Relaxed crystal structures

GdUN2 (R-3m), relaxed in r2SCAN:
{"group": "R-3m", "cell": {"a": 3.467, "c": 17.381}, "sites": [["Gd", "3a", 0, 0, 0], ["U", "3b", 0, 0, 0.5], ["N", "6c", 0, 0, 0.2463]]}

ThUN2 (R-3m), relaxed in r2SCAN:
{"group": "R-3m", "cell": {"a": 3.525, "c": 17.762}, "sites": [["Th", "3a", 0, 0, 0], ["U", "3b", 0, 0, 0.5], ["N", "6c", 0, 0, 0.2422]]}

PaHfN2 (R-3m), relaxed in r2SCAN:
{"group": "R-3m", "cell": {"a": 3.237, "c": 17.4}, "sites": [["Pa", "3a", 0, 0, 0], ["Hf", "3b", 0, 0, 0.5], ["N", "6c", 0, 0, 0.2372]]}

PaNbN2 (R-3m), relaxed in r2SCAN:
{"group": "R-3m", "cell": {"a": 3.259, "c": 16.476}, "sites": [["Pa", "3a", 0, 0, 0], ["Nb", "3b", 0, 0, 0.5], ["N", "6c", 0, 0, 0.2392]]}
